Relaxed crystal structures

LaAsO (P21/m), relaxed in r2SCAN+rVV10:
{"group": "P2_1/m", "cell": {"a": 5.858, "b": 5.844, "c": 7.577, "beta": 92.71}, "sites": [["La", "2e", 0.0084, 0.25, 0.1551], ["La", "2e", 0.4911, 0.25, 0.838], ["As", "4f", 0.2152, 0.5361, 0.5019], ["O", "4f", 0.2533, 0.0004, 0.0005]]}

NaTlO (R-3m), relaxed in r2SCAN+rVV10:
{"group": "R-3m", "cell": {"a": 3.67, "c": 28.288}, "sites": [["Na", "6c", 0, 0, 0.3634], ["Tl", "6c", 0, 0, 0.1101], ["O", "6c", 0, 0, 0.2767]]}

KTlO (R3m), relaxed in r2SCAN+rVV10:
{"group": "R3m", "cell": {"a": 3.577, "c": 17.653}, "sites": [["K", "3a", 0, 0, 0.2406], ["Tl", "3a", 0, 0, 0.7365], ["O", "3a", 0, 0, -0.0046]]}

NaTlO (R3m), relaxed in r2SCAN+rVV10:
{"group": "R3m", "cell": {"a": 3.437, "c": 16.142}, "sites": [["Na", "3a", 0, 0, 0.265], ["Tl", "3a", 0, 0, 0.7582], ["O", "3a", 0, 0, 0.0047]]}

KInO (R3m), relaxed in r2SCAN+rVV10:
{"group": "R3m", "cell": {"a": 3.422, "c": 18.009}, "sites": [["K", "3a", 0, 0, 0.2406], ["In", "3a", 0, 0, 0.7379], ["O", "3a", 0, 0, 0.0035]]}

CsInO (R3m), relaxed in r2SCAN+rVV10:
{"group": "R3m", "cell": {"a": 3.586, "c": 19.637}, "sites": [["Cs", "3a", 0, 0, 0.2288], ["In", "3a", 0, 0, 0.7254], ["O", "3a", 0, 0, -0.0004]]}
